Relaxed structures: R-3m CdCN2(01-12) on Pm-3m BaSnO3(110)

4 cells of CdCN2(01-12) on 3 of BaSnO3(110), with [2-1-10] along [1-11]; the film is strained by +1.1% and −4.2% in the plane and +3.3% along its normal. The learned potential PET-MAD placed the film on the substrate, for up to three pairs of terminations. DFT then relaxed up to 6 Å on each side of the interface, with the rest of the substrate held and the rest of the film rigid, and the same atoms of each slab alone.

The interface (21 Ba, 28 C, 28 Cd, 56 N, 63 O and 21 Sn atoms), relaxed in r2SCAN+rVV10:
217
Lattice="4.1233 5.8312 0 -8.2465 5.8312 0 0 0 53.76" pbc="T T F"
O -6.184 4.471 7.02
O -2.061 4.47 7.02
O 2.063 4.471 7.02
Ba -4.122 5.684 8.029
Ba 0.001 5.684 8.029
Ba -4.122 11.515 8.029
O 0.001 2.621 8.172
O -4.122 8.452 8.172
O 0.001 8.452 8.172
Sn -2.06 2.974 8.27
Sn 2.063 2.974 8.27
Sn -2.06 8.805 8.27
O -6.185 7.136 9.468
O -2.061 7.136 9.468
O 2.062 7.136 9.468
O -2.065 4.23 9.841
O 2.058 4.23 9.841
O -2.065 10.061 9.841
O -0.001 0.017 11.1
Sn -6.185 5.826 11.104
O -4.124 5.848 11.1
Sn -2.062 5.826 11.104
O -0.001 5.848 11.1
Sn 2.061 5.826 11.104
Ba -0.002 2.889 11.15
Ba -4.126 8.72 11.15
Ba -0.003 8.72 11.15
O -2.062 1.458 12.573
O -6.185 4.373 12.573
O -2.062 4.373 12.573
O 2.062 4.373 12.573
O -6.185 7.289 12.573
O -2.062 7.289 12.573
Ba 0 0 14.03
O -4.123 2.916 14.03
Sn -2.062 2.916 14.03
O 0 2.916 14.03
Sn 2.062 2.916 14.03
Ba -4.123 5.831 14.03
Ba 0 5.831 14.03
O -4.123 8.747 14.03
Sn -2.062 8.747 14.03
O -2.062 1.458 15.488
O -6.185 4.373 15.488
O -2.062 4.373 15.488
O 2.062 4.373 15.488
O -6.185 7.289 15.488
O -2.062 7.289 15.488
O 0 0 16.946
Ba -4.123 2.916 16.946
Ba 0 2.916 16.946
Sn -6.185 5.831 16.946
O -4.123 5.831 16.946
Sn -2.062 5.831 16.946
O 0 5.831 16.946
Sn 2.062 5.831 16.946
Ba -4.123 8.747 16.946
O -2.062 1.458 18.404
O -6.185 4.373 18.404
O -2.062 4.373 18.404
O 2.062 4.373 18.404
O -6.185 7.289 18.404
O -2.062 7.289 18.404
Ba 0 0 19.862
O -4.123 2.916 19.862
Sn -2.062 2.916 19.862
O 0 2.916 19.862
Sn 2.062 2.916 19.862
Ba -4.123 5.831 19.862
Ba 0 5.831 19.862
O -4.123 8.747 19.862
Sn -2.062 8.747 19.862
O -2.062 1.458 21.319
O -6.185 4.373 21.319
O -2.062 4.373 21.319
O 2.062 4.373 21.319
O -6.185 7.289 21.319
O -2.062 7.289 21.319
Ba -0.006 8.748 22.72
O -0.003 0.038 22.773
Ba 0.025 2.894 22.766
Sn -6.19 5.849 22.784
O -4.122 5.827 22.754
Sn -2.07 5.829 22.765
Sn 2.064 5.809 22.786
O -0.01 5.857 22.769
Ba -4.152 8.743 22.78
O 2.061 4.246 24.086
O -2.07 4.341 24.166
O -2.085 10.189 24.156
O 2.026 7.128 24.39
O -6.112 7.193 24.35
O -2.12 7.171 24.375
O -0.014 2.741 25.525
O -0.027 8.688 25.45
Sn -2.083 2.906 25.59
O -4.097 8.651 25.64
Sn -2.056 8.806 25.591
Sn 2.057 2.947 25.714
Ba -0.057 5.713 25.678
Ba -4.125 5.789 25.751
Ba -4.102 11.616 25.847
O 1.99 4.608 26.821
O -1.979 4.064 27.138
O -2.105 10.039 27.135
N -6.182 7.42 27.467
N 0.216 7.122 28.028
N -3.345 6.606 28.348
C -6.536 8.132 28.417
N -0.903 0.895 28.462
C -0.182 8.019 28.748
Cd 1.32 5.347 28.819
Cd -5.305 5.378 28.926
Cd -3.048 8.786 28.901
C -0.128 0.114 29.003
Cd -1.204 3.109 28.963
C -2.538 5.914 29.013
N 1.32 3.019 29.325
N -0.629 8.944 29.444
N -3.506 10.967 29.561
N -1.821 5.249 29.729
N 1.254 5.475 31.117
N -0.98 2.452 31.208
N -4.962 5.539 31.209
N -3.018 8.27 31.223
Cd 1.245 3.158 31.694
C 0.368 6.083 31.73
Cd -0.795 8.986 31.72
C -1.844 3.061 31.839
Cd -2.737 6.002 31.771
Cd 3.43 6.014 31.767
C -5.864 6.133 31.788
C -3.896 8.903 31.8
N -6.789 6.724 32.338
N -0.517 6.668 32.336
N -4.785 9.56 32.336
N -2.72 3.699 32.403
N 0.922 3.452 34.047
N -3.201 6.368 34.047
N 2.984 6.368 34.047
N -1.139 9.283 34.047
Cd -3.079 4.009 34.639
C 0.011 4.015 34.639
Cd -7.203 6.925 34.639
C -4.113 6.931 34.639
Cd -1.018 6.925 34.639
C 2.072 6.931 34.639
Cd -5.141 9.84 34.639
C -2.051 9.846 34.639
N -0.9 4.582 35.229
N -5.023 7.498 35.229
N 1.161 7.498 35.229
N -2.962 10.414 35.229
N 0.817 1.34 36.96
N -3.306 4.255 36.96
N 2.879 4.255 36.96
N -1.245 7.171 36.96
C -0.095 1.903 37.552
C -4.218 4.818 37.552
Cd -1.123 4.812 37.552
C 1.967 4.818 37.552
Cd -5.246 7.728 37.552
C -2.156 7.734 37.552
Cd 0.939 7.728 37.552
Cd -3.184 10.644 37.552
N -1.005 2.47 38.142
N -5.129 5.386 38.142
N 1.056 5.386 38.142
N -3.067 8.301 38.142
N -1.35 5.059 39.873
N -5.473 7.974 39.873
N 0.712 7.974 39.873
N -3.411 10.89 39.873
Cd -1.228 2.7 40.465
C 1.862 2.706 40.465
Cd -5.351 5.616 40.465
C -2.261 5.622 40.465
Cd 0.834 5.616 40.465
C 3.923 5.622 40.465
Cd -3.29 8.531 40.465
C -0.2 8.537 40.465
N 0.951 3.273 41.056
N -3.172 6.189 41.056
N 3.013 6.189 41.056
N -1.111 9.105 41.056
N -1.597 2.94 42.775
N -5.72 5.855 42.775
N 0.465 5.855 42.775
N -3.658 8.771 42.775
C -2.501 3.573 43.305
C -6.624 6.489 43.305
C -0.44 6.489 43.305
C -4.563 9.404 43.305
Cd 0.585 3.578 43.373
Cd -3.539 6.493 43.373
Cd 2.646 6.493 43.373
Cd -1.477 9.409 43.373
N 0.721 1.289 43.839
N -3.402 4.204 43.839
N 2.783 4.204 43.839
N -1.34 7.12 43.839
N 0.321 3.761 45.773
N -3.802 6.677 45.773
N 2.383 6.677 45.773
N -1.741 9.592 45.773
Cd 0.486 1.452 46.152
Cd -3.637 4.368 46.152
C -0.618 4.421 46.24
Cd 2.548 4.368 46.152
C -4.742 7.337 46.24
Cd -1.576 7.284 46.152
C 1.443 7.337 46.24
C -2.68 10.252 46.24
N -1.539 5.07 46.697
N -5.663 7.986 46.697
N 0.522 7.986 46.697
N -3.601 10.902 46.697

The strained slab of R-3m CdCN2(01-12) alone (28 C, 28 Cd and 56 N atoms), relaxed in r2SCAN+rVV10:
112
Lattice="4.1233 5.8312 0 -8.2465 5.8312 0 0 0 32" pbc="T T F"
N -1.09 4.613 6.829
N -5.214 7.529 6.829
N 0.971 7.529 6.829
N -3.152 10.444 6.829
C -2.004 5.258 7.312
C -6.127 8.174 7.312
C 0.058 8.174 7.312
C -4.066 11.089 7.312
Cd -1.048 2.396 7.39
Cd -5.172 5.312 7.39
Cd 1.013 5.312 7.39
Cd -3.11 8.227 7.39
N 1.185 3.002 7.796
N -2.938 5.917 7.796
N 3.247 5.917 7.796
N -0.876 8.833 7.796
N -1.3 2.572 9.689
N -5.423 5.488 9.689
N 0.762 5.488 9.689
N -3.362 8.404 9.689
C -2.195 3.204 10.237
Cd 0.902 3.199 10.18
C -6.318 6.12 10.237
Cd -3.221 6.115 10.18
C -0.134 6.12 10.237
Cd 2.964 6.115 10.18
C -4.257 9.035 10.237
Cd -1.16 9.03 10.18
N -3.095 3.838 10.778
N -7.218 6.754 10.778
N -1.033 6.754 10.778
N -5.156 9.669 10.778
N 0.532 3.51 12.495
N -3.591 6.426 12.495
N 2.594 6.426 12.495
N -1.53 9.342 12.495
Cd 0.654 1.152 13.087
Cd -3.469 4.067 13.087
C -0.38 4.073 13.087
Cd 2.715 4.067 13.087
C -4.503 6.989 13.087
Cd -1.408 6.983 13.087
C 1.682 6.989 13.087
C -2.441 9.904 13.087
N -1.29 4.641 13.678
N -5.414 7.556 13.678
N 0.771 7.556 13.678
N -3.352 10.472 13.678
N 0.427 1.398 15.408
N -3.696 4.314 15.408
N 2.488 4.314 15.408
N -1.635 7.229 15.408
C -0.485 1.961 16
C -4.608 4.877 16
Cd -1.513 4.871 16
C 1.577 4.877 16
Cd -5.636 7.786 16
C -2.546 7.792 16
Cd 0.549 7.786 16
Cd -3.575 10.702 16
N -1.396 2.528 16.591
N -5.519 5.444 16.591
N 0.666 5.444 16.591
N -3.457 8.36 16.591
N -1.74 5.117 18.322
N -5.863 8.033 18.322
N 0.322 8.033 18.322
N -3.802 10.948 18.322
Cd -1.618 2.758 18.914
C 1.471 2.764 18.914
Cd -5.742 5.674 18.914
C -2.652 5.68 18.914
Cd 0.443 5.674 18.914
C 3.533 5.68 18.914
Cd -3.68 8.59 18.914
C -0.59 8.595 18.914
N 0.561 3.332 19.504
N -3.563 6.247 19.504
N 2.622 6.247 19.504
N -1.501 9.163 19.504
N -1.987 2.998 21.223
N -6.11 5.914 21.223
N 0.075 5.914 21.223
N -4.049 8.829 21.223
C -2.891 3.631 21.754
Cd 0.194 3.636 21.821
C -7.015 6.547 21.754
C -0.83 6.547 21.754
Cd -3.929 6.551 21.821
Cd 2.256 6.551 21.821
C -4.953 9.463 21.754
Cd -1.867 9.467 21.821
N 0.331 1.347 22.287
N -3.792 4.263 22.287
N 2.392 4.263 22.287
N -1.731 7.178 22.287
N -0.069 3.819 24.221
N -4.193 6.735 24.221
N 1.992 6.735 24.221
N -2.131 9.651 24.221
Cd 0.096 1.511 24.601
Cd -4.028 4.426 24.601
Cd 2.157 4.426 24.601
Cd -1.966 7.342 24.601
C -1.009 4.479 24.689
C -5.132 7.395 24.689
C 1.053 7.395 24.689
C -3.07 10.311 24.689
N -1.93 5.129 25.145
N -6.053 8.044 25.145
N 0.132 8.044 25.145
N -3.991 10.96 25.145
